Relaxed surfaces of Li2B3C3 (P63/mcm)

Miller indices refer to the conventional cell with roughly a = 4.7 Å, c = 7.2 Å. A slab's termination, or an adsorbate's site, needn't be the most stable one. Unless it was free, the lattice is the bulk crystal's, which may come from another functional.

A (0001) slab (12 B, 12 C and 8 Li atoms), relaxed in r2SCAN:
32
Lattice="4.6877 0 0 -2.3439 4.0597 0 0 0 28.3367" pbc="T T F"
Li 0 2.706 7.343
B 3.143 0.013 8.818
B 0.784 1.332 8.818
C -0.782 1.369 8.821
C 1.549 2.698 8.821
B 3.105 2.715 8.818
C -0.767 4.052 8.821
Li 2.344 1.353 10.583
Li 0 2.706 10.59
B 1.546 0 12.385
C 3.108 0 12.386
B -0.773 1.339 12.385
C 0.79 1.368 12.386
C -1.554 2.692 12.386
B 1.571 2.721 12.385
Li 2.344 1.353 14.169
Li 0 2.706 14.168
C 1.579 0 15.951
B 3.142 0 15.952
B 0.773 1.339 15.952
C -0.79 1.368 15.951
B -1.571 2.721 15.952
C 1.554 2.692 15.951
Li 2.344 1.353 17.747
Li 0 2.706 17.754
C 3.111 0.008 19.516
B -0.761 1.345 19.519
C 0.795 1.362 19.516
B 1.56 2.728 19.519
C 3.126 2.69 19.516
B -0.799 4.047 19.519
Li 2.344 1.353 20.994

A (11-23) slab (42 B, 42 C and 28 Li atoms), relaxed in r2SCAN:
112
Lattice="8.1194 0 0 4.0597 10.02 0 0 0 25.7486" pbc="T T F"
B 1.352 2.753 7.154
B 6.767 2.754 7.154
C 8.119 2.487 7.35
B 4.06 2.906 7.354
C 2.688 2.773 7.555
C 5.431 2.774 7.557
Li 2.627 5.077 7.998
Li 5.492 5.077 7.999
C 5.43 7.357 8.154
C 10.808 7.357 8.154
B 4.06 6.862 8.402
C 8.119 7.425 8.39
B 6.767 6.882 8.527
B 9.471 6.882 8.527
Li 4.06 9.146 8.561
B 2.71 1.524 8.732
B 5.409 1.524 8.732
B 8.119 1.463 8.669
Li 6.787 9.169 8.714
Li 9.451 9.169 8.714
C 1.357 1.014 9.239
C 6.762 1.014 9.24
C 4.06 1.015 9.261
C 4.06 5.702 9.618
Li 6.757 3.366 9.654
Li 9.481 3.366 9.654
C 6.756 5.71 9.69
C 9.483 5.71 9.69
B 2.72 5.225 10.224
B 5.399 5.225 10.224
B 8.119 5.212 10.203
B 5.405 9.998 10.431
B 8.119 9.986 10.447
B 10.833 9.998 10.431
Li 5.445 7.612 10.452
Li 10.794 7.612 10.452
C 4.06 9.399 10.983
C 6.756 9.474 11.023
C 9.483 9.474 11.023
Li 2.715 1.759 11.244
Li 5.404 1.759 11.244
C 2.692 4.112 11.333
C 5.427 4.112 11.333
C 8.119 4.11 11.313
B 4.06 3.584 11.885
B 6.778 3.566 11.913
B 9.46 3.566 11.913
Li 6.779 5.972 12.06
Li 9.46 5.972 12.06
B 4.06 8.353 12.132
B 6.788 8.402 12.139
B 9.45 8.402 12.139
C 5.43 7.824 12.715
C 8.119 7.809 12.745
C 10.809 7.824 12.715
Li 1.348 0.151 12.874
Li 6.771 0.151 12.874
C 1.37 2.498 13.034
C 4.06 2.513 13.004
C 6.749 2.498 13.034
B 2.729 1.92 13.609
B 5.391 1.92 13.609
B 8.12 1.969 13.617
Li 2.719 4.35 13.689
Li 5.4 4.35 13.689
B 5.401 6.755 13.836
B 10.838 6.755 13.836
B 8.119 6.738 13.864
C 4.06 6.211 14.436
C 6.752 6.21 14.415
C 9.487 6.21 14.415
Li 6.775 8.563 14.505
Li 9.464 8.563 14.505
C 2.696 0.848 14.725
C 5.423 0.848 14.725
C 8.12 0.923 14.766
B 1.346 0.324 15.318
B 4.06 0.336 15.302
B 6.774 0.324 15.318
Li 1.385 2.71 15.297
Li 6.735 2.71 15.297
B 4.06 5.11 15.546
B 6.78 5.097 15.524
B 9.459 5.097 15.524
C 2.696 4.612 16.059
C 5.423 4.612 16.059
C 8.119 4.62 16.13
Li 5.422 6.956 16.095
Li 10.817 6.956 16.095
C 5.417 9.308 16.509
C 8.12 9.307 16.488
C 10.822 9.308 16.509
Li 2.728 1.153 17.035
Li 5.392 1.153 17.035
B 6.77 8.798 17.017
B 9.469 8.798 17.017
B 4.06 8.859 17.08
Li 8.12 1.176 17.188
B 2.708 3.44 17.222
B 5.412 3.44 17.222
B 8.12 3.46 17.347
C 4.06 2.897 17.358
C 1.371 2.965 17.595
C 6.749 2.965 17.595
Li 6.687 5.245 17.75
Li 9.552 5.245 17.75
C 6.748 7.548 18.192
C 9.491 7.549 18.193
B 8.119 7.416 18.395
C 4.06 7.835 18.398
B 5.412 7.568 18.594
B 10.827 7.569 18.595

A (11-21) slab (30 B, 30 C and 20 Li atoms), relaxed in r2SCAN:
80
Lattice="8.1194 0 0 4.0597 7.5133 0 0 0 25.1945" pbc="T T F"
Li 1.608 2.271 6.801
C 2.657 0.414 7.581
C 5.488 0.374 7.617
C 8.136 1.389 7.743
B 4.064 0.221 8.028
B 1.291 0.573 8.047
B 6.845 0.618 8.016
B 8.1 2.825 8.29
Li 9.522 5.847 8.389
Li 6.675 5.875 8.359
B 2.686 3.772 8.533
B 5.447 3.761 8.524
C 9.45 3.501 8.729
C 6.793 3.504 8.789
C 4.068 3.778 8.933
Li 2.796 1.656 9.438
Li 5.357 1.688 9.403
C 10.759 7.382 9.524
C 8.109 7.232 9.565
C 5.458 7.374 9.555
B 4.043 7.195 10.195
B 6.771 7.078 10.285
B 9.452 7.086 10.285
B 6.778 3.303 10.43
B 9.476 3.282 10.43
B 4.069 3.331 10.521
Li 5.357 5.313 10.579
Li 10.883 5.322 10.584
C 8.128 3.082 11.147
C 2.699 3.137 11.174
C 5.434 3.145 11.185
Li 1.332 1.126 11.527
Li 6.774 1.138 11.517
C 4.054 6.718 11.717
C 6.746 6.676 11.79
C 9.479 6.681 11.787
B 5.387 6.487 12.509
B 8.112 6.488 12.514
B 10.836 6.488 12.508
Li 6.79 4.589 12.599
Li 9.449 4.588 12.596
B 2.732 2.69 12.686
B 5.402 2.689 12.687
B 8.127 2.689 12.681
C 1.373 2.502 13.405
C 6.76 2.496 13.408
C 4.065 2.46 13.477
Li 2.728 0.538 13.667
Li 5.406 0.525 13.678
C 5.421 6.04 14.02
C 10.805 6.032 14.01
C 8.111 6.095 14.047
Li 2.762 3.864 14.616
Li 5.356 3.856 14.61
B 4.05 5.846 14.674
B 6.762 5.896 14.764
B 9.461 5.874 14.764
B 1.349 2.099 14.909
B 6.786 2.091 14.909
B 4.076 1.982 14.999
C 2.662 1.803 15.639
C 8.129 1.945 15.63
C 5.48 1.795 15.671
Li 1.264 0.008 15.757
Li 10.882 7.489 15.791
C 4.052 5.399 16.261
C 9.446 5.673 16.405
C 6.788 5.676 16.466
B 5.434 5.405 16.661
B 10.792 5.416 16.671
Li 6.717 3.331 16.805
Li 9.564 3.302 16.835
B 8.139 6.352 16.905
B 2.769 1.091 17.147
B 5.335 1.046 17.178
B 8.115 1.443 17.167
C 4.043 0.275 17.452
C 1.402 1.249 17.614
C 6.692 1.29 17.578
Li 6.511 6.906 18.393

A (21-30) slab (42 B, 42 C and 28 Li atoms), relaxed in r2SCAN:
112
Lattice="7.1384 0 0 0 12.4026 0 0 0 24.7682" pbc="T T F"
B 5.354 8.959 7.466
C 5.354 10.369 7.482
C 5.354 11.749 7.643
Li 0.198 1.664 7.67
Li 3.371 1.664 7.67
B 5.354 6.135 7.798
C 1.785 6.024 7.851
C 5.354 7.553 7.896
Li 0.357 11.347 7.937
Li 3.212 11.347 7.937
B 1.785 7.407 8.04
B 5.354 3.36 8.301
C 1.785 3.234 8.373
C 5.354 4.804 8.398
C 1.785 0.497 8.533
B 5.354 0.52 8.539
B 1.785 4.709 8.544
B 1.785 8.965 8.514
C 5.354 2.025 8.835
B 1.785 1.926 9.041
C 1.785 10.284 9.137
B 5.354 10.293 9.148
Li 0.079 6.261 9.156
Li 3.49 6.261 9.156
B 5.354 7.696 9.557
B 1.785 11.816 9.598
C 5.354 11.751 9.574
Li 0.1 3.564 9.732
Li 3.469 3.564 9.732
C 1.785 7.682 9.664
B 5.354 5.036 10.09
C 5.354 9.131 10.094
C 1.785 5.054 10.155
B 1.785 9.185 10.226
C 5.354 6.507 10.508
B 5.354 2.346 10.555
C 1.785 2.407 10.669
B 1.785 6.494 10.674
Li 3.579 10.654 10.687
Li 7.129 10.654 10.687
C 5.354 3.809 11.007
B 5.354 12.143 11.11
B 1.785 3.861 11.154
Li 3.599 7.986 11.189
Li 7.109 7.986 11.189
C 1.785 12.069 11.153
B 1.785 1.14 11.602
C 5.354 1.191 11.588
B 5.354 9.45 11.623
C 1.785 9.451 11.715
Li 0.001 2.638 12.148
Li 3.569 2.638 12.148
B 5.354 6.781 12.057
C 5.354 10.935 12.075
C 1.785 6.82 12.184
B 1.785 10.927 12.205
Li -0.001 0.02 12.62
Li 3.57 0.02 12.62
B 5.354 4.133 12.563
C 5.354 8.24 12.584
C 1.785 4.126 12.693
B 1.785 8.28 12.711
B 1.785 5.61 13.145
C 5.354 5.609 13.053
C 1.785 1.467 13.18
B 5.354 1.518 13.166
C 5.354 2.991 13.615
Li 0.03 7.074 13.579
Li 3.539 7.074 13.579
B 5.354 11.199 13.614
B 1.785 2.917 13.658
C 1.785 11.251 13.761
C 5.354 0.251 14.099
Li 0.01 4.406 14.081
Li 3.56 4.406 14.081
B 5.354 8.566 14.094
B 1.785 0.312 14.213
C 1.785 8.553 14.26
B 5.354 5.875 14.542
C 5.354 10.006 14.613
C 1.785 5.929 14.674
B 1.785 10.024 14.679
Li 3.67 11.496 15.036
Li 7.038 11.496 15.036
C 5.354 7.379 15.104
B 5.354 3.244 15.171
C 1.785 3.31 15.194
B 1.785 7.364 15.211
B 1.785 4.767 15.62
C 5.354 4.776 15.631
Li 3.648 8.799 15.612
Li 7.06 8.799 15.612
B 5.354 0.732 15.727
C 1.785 0.632 15.933
B 1.785 2.137 16.229
C 5.354 2.161 16.235
B 5.354 10.351 16.225
B 5.354 6.095 16.254
C 1.785 10.256 16.37
C 5.354 11.826 16.395
B 1.785 11.701 16.468
B 5.354 7.653 16.728
Li 3.926 3.713 16.832
Li 6.782 3.713 16.832
C 1.785 7.507 16.872
C 5.354 9.037 16.917
B 1.785 8.926 16.97
Li 3.767 0.993 17.098
Li 6.94 0.993 17.098
C 1.785 3.311 17.125
C 1.785 4.691 17.287
B 1.785 6.101 17.302

A (21-31) slab (42 B, 42 C and 28 Li atoms), relaxed in r2SCAN:
112
Lattice="8.54 0 0 2.107 10.6038 0 0 0 24.3004" pbc="T T F"
Li 6.974 2.666 7.276
C 4.998 9.041 7.321
Li 1.178 3.53 7.359
Li 8.807 6.08 7.438
B 4.243 10.201 7.52
B 4.376 2.801 7.658
C 3.589 3.97 7.663
C 2.72 5.049 7.766
C 6.462 6.67 7.862
B 5.922 0.399 8.014
B 1.274 0.905 7.97
C 5.147 1.598 8.049
C 7.9 4.311 8.013
B 5.618 7.876 8.016
B 6.997 5.44 8.415
Li 3.336 8.264 8.388
B 9.396 8.574 8.513
C 0.514 1.976 8.59
C 8.627 9.803 8.592
Li 4.69 5.778 8.692
B 2.299 6.115 8.751
Li 6.149 10.019 8.915
B 8.267 3.28 9.048
C 9.982 7.368 9.038
C 3.895 10.312 9.128
B 3.553 3.84 9.325
Li 7.49 7.652 9.498
C 5.194 8.039 9.591
B 0.953 0.955 9.672
B 4.821 1.562 9.726
Li 7.256 1.337 9.835
C 2.8 5.091 9.784
C 6.506 5.727 10.055
B 4.381 9.217 10.122
C 3.966 2.722 10.237
B 8.24 9.839 10.242
Li 2.107 9.594 10.401
Li 1.64 3.101 10.478
C 5.297 0.452 10.645
C 7.87 3.352 10.579
B 5.661 6.915 10.555
B 9.567 7.489 10.716
Li 2.954 0.767 10.979
B 7.037 4.581 11.003
C 0.586 1.054 11.144
Li 4.679 4.917 11.204
C 8.735 8.706 11.154
B 2.28 5.21 11.272
B 8.293 2.28 11.625
Li 5.934 2.642 11.636
C 3.982 9.365 11.61
C 1.45 6.404 11.745
B 3.595 2.871 11.753
Li 7.66 6.696 11.899
C 5.31 7.017 12.075
B 3.157 10.567 12.134
B 4.917 0.548 12.166
C 2.764 4.098 12.225
Li 8.954 4.419 12.402
B 4.479 8.244 12.547
C 6.624 4.711 12.555
C 4.092 1.751 12.69
Li 2.14 8.473 12.665
B 8.321 8.835 12.676
B 5.794 5.905 13.028
C 7.879 2.409 13.146
Li 3.395 6.199 13.096
C 7.488 10.062 13.157
B 9.576 6.534 13.297
Li 5.119 10.348 13.321
B 7.047 3.626 13.584
C 0.67 0.059 13.655
B 2.413 4.201 13.746
C 8.744 7.763 13.722
Li 6.434 8.014 13.822
Li 5.966 1.521 13.899
B 8.374 1.277 14.058
C 4.108 8.393 14.063
B 3.693 1.899 14.179
C 1.568 5.388 14.245
C 5.274 6.024 14.516
Li 9.358 9.778 14.465
B 3.253 9.553 14.575
B 7.12 10.16 14.628
C 2.88 3.076 14.709
Li 9.123 3.463 14.802
B 4.521 7.275 14.976
C 4.179 0.803 15.172
C 6.632 3.747 15.262
B 8.347 7.836 15.252
Li 1.925 1.096 15.385
B 5.774 5 15.549
Li 3.383 5.337 15.609
C 7.986 1.313 15.709
C 7.559 9.139 15.71
B 7.218 2.541 15.787
Li 4.738 2.851 15.912
B 9.617 5.675 15.885
B 0.045 0.113 16.287
B 2.456 3.239 16.284
C 8.714 6.804 16.288
C 2.927 9.517 16.252
B 6.799 10.211 16.33
C 1.612 4.445 16.439
C 5.354 6.066 16.534
C 4.484 7.145 16.638
B 3.698 8.314 16.642
B 3.831 0.915 16.78
Li 7.807 5.035 16.862
Li 6.896 7.585 16.942
C 3.075 2.075 16.98
Li 9.64 8.45 17.024

A (11-23) slab (42 B, 42 C and 28 Li atoms), relaxed in r2SCAN with the first 40 atoms held:
112
Lattice="8.1194 0 0 4.0597 10.02 0 0 0 25.6155" pbc="T T F"
C 1.368 1.079 11.059
C 4.06 1.061 11.077
C 6.752 1.079 11.059
Li 6.766 3.441 11.205
Li 9.473 3.441 11.205
C 4.06 5.82 11.332
C 6.752 5.803 11.35
C 9.487 5.803 11.35
B 2.721 5.254 11.906
B 5.398 5.254 11.906
B 8.119 5.272 11.888
Li 5.413 7.628 12.039
Li 10.826 7.628 12.039
B 5.398 10.002 12.173
B 8.119 9.984 12.191
B 10.841 10.002 12.173
C 4.06 9.436 12.747
C 6.752 9.454 12.729
C 9.487 9.454 12.729
Li 2.706 1.796 12.874
Li 5.413 1.796 12.874
C 2.692 4.158 13.019
C 5.427 4.158 13.019
C 8.119 4.175 13.002
B 4.06 3.627 13.558
B 6.781 3.61 13.576
B 9.458 3.61 13.576
Li 6.766 5.983 13.709
Li 9.473 5.983 13.709
B 6.781 8.357 13.842
B 9.458 8.357 13.842
B 4.06 8.339 13.86
C 5.427 7.809 14.399
C 8.119 7.791 14.417
C 10.811 7.809 14.399
Li 1.353 0.151 14.544
Li 6.766 0.151 14.544
C 1.368 2.513 14.689
C 4.06 2.531 14.671
C 6.752 2.513 14.689
Li 2.755 1.164 6.953
B 2.705 4.296 7.105
B 5.406 4.274 7.12
C 4.051 3.92 7.22
B 8.107 4.524 7.364
C 9.489 4.353 7.527
C 6.729 4.392 7.567
Li 6.682 6.8 7.965
Li 9.518 6.771 7.998
C 6.759 9.26 8.011
C 9.483 8.994 8.238
B 8.073 8.591 8.414
C 4.082 9.05 8.408
B 5.472 8.607 8.487
B 10.84 8.551 8.547
B 4.063 3.026 8.654
B 1.347 3.111 8.733
Li 6.799 0.781 8.834
B 6.767 3.148 8.766
Li 1.281 0.74 8.928
Li 4.121 0.736 8.905
C 2.703 2.587 9.222
C 5.414 2.642 9.275
C 8.117 2.647 9.302
C 5.417 7.416 9.636
C 8.127 7.397 9.596
Li 2.695 5.047 9.665
Li 5.449 5.072 9.657
C 10.807 7.351 9.685
B 4.071 6.887 10.184
B 6.776 6.928 10.211
B 9.444 6.878 10.21
B 2.712 1.605 10.488
B 5.408 1.627 10.507
B 8.117 1.599 10.514
Li 6.746 9.236 10.452
Li 9.503 9.226 10.507
B 8.12 1.984 15.25
B 2.722 1.952 15.257
B 5.398 1.953 15.258
Li 2.701 4.308 15.331
Li 5.419 4.308 15.328
B 5.404 6.74 15.531
B 10.836 6.739 15.531
B 8.12 6.688 15.57
C 6.735 6.223 16.087
C 9.504 6.222 16.088
C 4.06 6.29 16.124
Li 6.777 8.584 16.079
Li 9.461 8.583 16.081
C 2.695 0.891 16.417
C 5.425 0.892 16.418
C 8.119 0.889 16.399
B 1.351 0.389 16.94
B 6.769 0.389 16.94
B 4.06 0.524 17.02
Li 1.349 2.707 17.041
Li 6.771 2.709 17.04
B 6.826 5.037 17.286
B 9.415 5.038 17.286
B 4.061 5.183 17.335
C 8.121 4.346 17.463
C 2.677 4.837 17.617
C 5.445 4.835 17.615
Li 5.53 6.999 17.764
Li 10.712 7 17.763
C 5.433 9.226 18.182
C 10.807 9.226 18.182
B 4.06 9.11 18.398
C 8.12 9.573 18.391
B 6.769 9.294 18.586
B 9.47 9.294 18.586
